Computed properties of Ca2SbI (P3m1)

This crystal was modelled from Pb2AsI (P3m1; itself a randomly generated crystal) by replacing As by Sb, then replacing Pb by Ca.

Structure relaxed by PBEsol in the program VASP. Relaxed separately: the machine-learned potential PET-OMat-S, SCAN (VASP) and PBEsol+D3(BJ) (GPAW).

Computing times, on virtual CPUs of a shared server
Method | k-points | One run
PBEsol (VASP) | 7×7×3 | not given
PBEsol+D3(BJ) (GPAW) | 7×7×3 | 69 s on 2 CPUs
SCAN (VASP) | 7×7×3 | not given
PET-OMat-S | n/a | under 1 s on 1 CPU
One run is the wall time to compute the 4-atom cell from scratch, at fixed geometry with those k-points, plus any analysis of its bands, orbitals and charges, which differs between methods.

Spin-orbit coupling is left out of the properties listed below, though the crystal holds I. The formation energy's elemental references include the I2 molecule.

Property | Method and value
Band gap (eV) | PBEsol gives 1.55, SCAN gives 1.92, PBEsol+D3(BJ) gives 1.46
Formation energy (eV/atom) | PBEsol gives −1.295, PET-OMat-S gives −1.273, SCAN gives −1.430
Volume per atom (Å³) | PBEsol gives 37.74, PET-OMat-S gives 39.61, SCAN gives 39.13, PBEsol+D3(BJ) gives 35.94
Bulk modulus (GPa) | PBEsol gives 28
Harmonic-mean electron mass (m_e) | PBEsol gives 0.660
Shear modulus (GPa) | PBEsol gives 5
Highest TO phonon at Γ (cm⁻¹) | PBEsol gives 212, PET-OMat-S gives 206

In PBEsol the gap is indirect; the valence edge is mainly Sb p and Ca d; the conduction edge is mainly Ca d.

At 0 K, PBEsol finds no imaginary vibration at the zone centre, though PET-OMat-S finds almost no stiffness against one strain.

The crystal is trigonal (P3m1). Its primitive cell in fractional coordinates:
a, b, c = 4.656, 4.656, 8.042 Å; α, β, γ = 90°, 90°, 120°
Sb 0 0 0.4534
I 0.6667 0.3333 0.0151
Ca 0.3333 0.6667 0.2525
Ca 0.6667 0.3333 0.6276